Relaxed crystal structures

Mn2SnVO6 (P1), relaxed in r2SCAN+U:
{"group": "P1", "cell": {"a": 5.255, "b": 5.179, "c": 5.628, "alpha": 90.18, "beta": 117.64, "gamma": 118.85}, "sites": [["Mn", "1a", 0, 0, 0], ["Mn", "1a", 0.4404, 0.7105, 0.1689], ["V", "1a", 0.017, 0.5066, 0.5405], ["Sn", "1a", 0.4308, 0.2088, 0.6392], ["O", "1a", 0.1909, 0.3848, 0.3448], ["O", "1a", 0.2261, 0.3161, 0.8213], ["O", "1a", 0.5049, 0.8973, 0.8216], ["O", "1a", 0.5653, 0.1388, 0.3573], ["O", "1a", 0.9141, 0.5897, 0.8221], ["O", "1a", 0.9418, 0.7706, 0.3586]]}

NiMn2ReO6 (P21/c), relaxed in r2SCAN+U:
{"group": "P2_1/c", "cell": {"a": 5.195, "b": 5.329, "c": 9.219, "beta": 124.6}, "sites": [["Mn", "4e", 0.2446, 0.0511, 0.7503], ["Ni", "2a", 0, 0, 0], ["Re", "2d", 0.5, 0, 0.5], ["O", "4e", 0.1323, 0.1769, 0.4399], ["O", "4e", 0.2618, 0.6957, 0.4328], ["O", "4e", 0.3792, 0.0627, 0.2615]]}

Mn2RuSbO6 (P1), relaxed in r2SCAN+U:
{"group": "P1", "cell": {"a": 5.288, "b": 5.291, "c": 5.669, "alpha": 91.21, "beta": 117.65, "gamma": 119.1}, "sites": [["Mn", "1a", 0, 0, 0], ["Mn", "1a", 0.4508, 0.7166, 0.1855], ["Ru", "1a", 0.0393, 0.5233, 0.5688], ["Sb", "1a", 0.4138, 0.2022, 0.6261], ["O", "1a", 0.2226, 0.4061, 0.3645], ["O", "1a", 0.2376, 0.3068, 0.8298], ["O", "1a", 0.5187, 0.931, 0.8304], ["O", "1a", 0.5318, 0.1232, 0.3545], ["O", "1a", 0.8973, 0.5791, 0.8308], ["O", "1a", 0.9427, 0.803, 0.3656]]}

Mn2GeRuO6 (R3), relaxed in r2SCAN:
{"group": "R3", "cell": {"a": 5.13, "c": 13.86}, "sites": [["Mn", "3a", 0, 0, 0.36], ["Mn", "3a", 0, 0, 0.6332], ["Ru", "3a", 0, 0, 0.1525], ["Ge", "3a", 0, 0, 0.8403], ["O", "9b", 0.3312, 0.0313, 0.2399], ["O", "9b", 0.6995, 0.9869, 0.7512]]}

Mn2RhGeO6 (R3), relaxed in r2SCAN+U:
{"group": "R3", "cell": {"a": 5.128, "c": 13.921}, "sites": [["Mn", "3a", 0, 0, 0], ["Mn", "3a", 0, 0, 0.2746], ["Rh", "3a", 0, 0, 0.4809], ["Ge", "3a", 0, 0, 0.7945], ["O", "9b", 0.002, 0.3658, 0.0611], ["O", "9b", 0.0473, 0.6801, 0.5494]]}

CoMn2ReO6 (P21/c), relaxed in r2SCAN+U:
{"group": "P2_1/c", "cell": {"a": 5.191, "b": 5.346, "c": 9.268, "beta": 124.07}, "sites": [["Mn", "4e", 0.2329, 0.0517, 0.7458], ["Co", "2a", 0, 0, 0], ["Re", "2d", 0.5, 0, 0.5], ["O", "4e", 0.1355, 0.183, 0.4421], ["O", "4e", 0.2496, 0.7018, 0.4239], ["O", "4e", 0.3918, 0.0669, 0.2685]]}

Mn2GeRuO6 (R3), relaxed in r2SCAN+U:
{"group": "R3", "cell": {"a": 5.181, "c": 13.4}, "sites": [["Mn", "3a", 0, 0, 0.29], ["Mn", "3a", 0, 0, 0.7923], ["Ru", "3a", 0, 0, 0.0083], ["Ge", "3a", 0, 0, 0.5097], ["O", "9b", 0.0602, 0.3552, 0.0853], ["O", "9b", 0.665, 0.948, 0.5798]]}

Mn2AlIrO6 (R3), relaxed in r2SCAN+U:
{"group": "R3", "cell": {"a": 5.089, "c": 13.86}, "sites": [["Mn", "3a", 0, 0, 0.36], ["Mn", "3a", 0, 0, 0.6367], ["Ir", "3a", 0, 0, 0.1543], ["Al", "3a", 0, 0, 0.8424], ["O", "9b", 0.3267, 0.0264, 0.2413], ["O", "9b", 0.6974, 0.9866, 0.753]]}

Mn2GeRuO6 (R-3), relaxed in r2SCAN+U:
{"group": "R-3", "cell": {"a": 5.073, "c": 28.833}, "sites": [["Mn", "6c", 0, 0, 0.0682], ["Mn", "6c", 0, 0, 0.4298], ["Ge", "6c", 0, 0, 0.328], ["Ru", "6c", 0, 0, 0.1703], ["O", "18f", 0.0141, 0.3827, 0.0367], ["O", "18f", 0.0151, 0.3153, 0.8737]]}

Mn2GeRuO6 (R-3), relaxed in r2SCAN+U:
{"group": "R-3", "cell": {"a": 5.141, "c": 28.158}, "sites": [["Mn", "6c", 0, 0, 0.1809], ["Mn", "6c", 0, 0, 0.3175], ["Ru", "6c", 0, 0, 0.0787], ["Ge", "6c", 0, 0, 0.4215], ["O", "18f", 0.667, 0.965, 0.1213], ["O", "18f", 0.6376, 0.6872, 0.0449]]}
